Relaxed point defects in Li2ZrO3 (C2/c)

Each is one defect in a periodic cell, named by the atoms that it adds and removes. Nearby atoms may have rearranged, and its site needn't be the most stable one. Unless it was free, the lattice is the bulk crystal's, which may come from another functional.

One O vacancy (Li32O47Zr16), relaxed in HSE06:
95
Lattice="-3.3148 8.9906 -4.9861 -6.6297 0 -9.9723 -14.1181 8.9906 -4.977" pbc="T T T"
O -18.196 14.178 -17.534
O -21.038 15.734 -17.396
Li -20.283 11.326 -16.241
Li -14.887 11.328 -16.234
Zr -17.592 12.677 -16.207
Li -20.336 14.177 -16.075
O -16.733 11.226 -14.98
O -19.284 12.819 -15.018
O -16.804 14.131 -14.907
O -19.446 15.723 -14.857
O -19.57 9.682 -14.841
O -14.177 9.685 -14.847
Li -15.777 12.81 -13.792
Li -10.42 6.661 -13.652
Zr -15.938 9.808 -13.726
Zr -10.53 9.818 -13.724
Li -18.638 11.195 -13.742
Li -13.248 11.161 -13.731
Zr -18.485 14.335 -13.65
Li -15.808 6.669 -13.649
Li -18.685 8.324 -13.589
Li -13.291 8.321 -13.597
O -9.474 5.192 -12.555
O -14.878 14.179 -12.561
O -17.619 9.652 -12.499
O -12.213 9.663 -12.514
O -15.075 11.246 -12.491
O -12.32 6.731 -12.415
O -15.17 8.321 -12.383
O -9.762 8.333 -12.395
O -17.902 12.822 -12.359
O -17.787 15.749 -12.383
Li -14.117 9.668 -11.293
Li -8.653 9.664 -11.337
Li -11.587 11.355 -11.255
Zr -8.863 3.686 -11.244
Li -14.109 6.827 -11.2
Li -8.755 6.831 -11.177
Zr -16.847 8.174 -11.165
Zr -11.449 8.178 -11.18
Li -17.01 11.344 -11.247
Zr -14.303 12.673 -11.233
Li -11.624 5.161 -11.116
Li -17.093 14.171 -11.063
O -13.208 8.295 -10.063
O -7.816 8.305 -10.054
O -7.986 2.251 -10.011
O -10.549 3.826 -10.029
O -13.437 11.231 -9.988
O -15.977 12.835 -10.01
O -8.11 5.172 -9.912
O -10.663 6.753 -9.919
O -10.858 9.683 -9.857
O -13.521 14.159 -9.901
O -16.081 15.75 -9.917
O -16.239 9.654 -9.839
Li -6.947 3.79 -8.946
Li -7.148 6.722 -8.769
Li -15.309 11.147 -8.753
Zr -9.79 5.3 -8.683
Li -12.441 6.669 -8.698
Zr -12.623 9.807 -8.745
Zr -7.21 9.824 -8.745
Li -9.955 11.145 -8.692
Li -12.541 12.812 -8.743
Zr -15.208 14.322 -8.685
Li -9.958 8.315 -8.622
Li -15.436 8.312 -8.54
O -6.345 2.272 -7.517
O -14.303 9.667 -7.517
O -8.902 9.668 -7.537
O -11.751 11.244 -7.513
O -9.231 3.802 -7.358
O -9.024 6.746 -7.43
O -11.869 8.318 -7.406
O -6.454 8.346 -7.396
O -14.588 12.81 -7.379
Zr -5.567 3.669 -6.251
Li -10.801 9.672 -6.313
Li -5.401 9.69 -6.309
Li -10.85 6.84 -6.198
Zr -13.546 8.191 -6.184
Zr -8.145 8.176 -6.198
Li -8.4 5.178 -6.066
Li -5.423 6.885 -6.12
O -4.589 2.249 -5.059
O -7.247 3.86 -5.086
O -9.91 8.311 -5.075
O -4.507 8.319 -5.065
O -4.807 5.169 -4.922
O -7.366 6.776 -4.91
Li -3.71 3.815 -3.857
Zr -6.493 5.31 -3.71
O -3.029 2.265 -2.521
O -5.896 3.791 -2.413
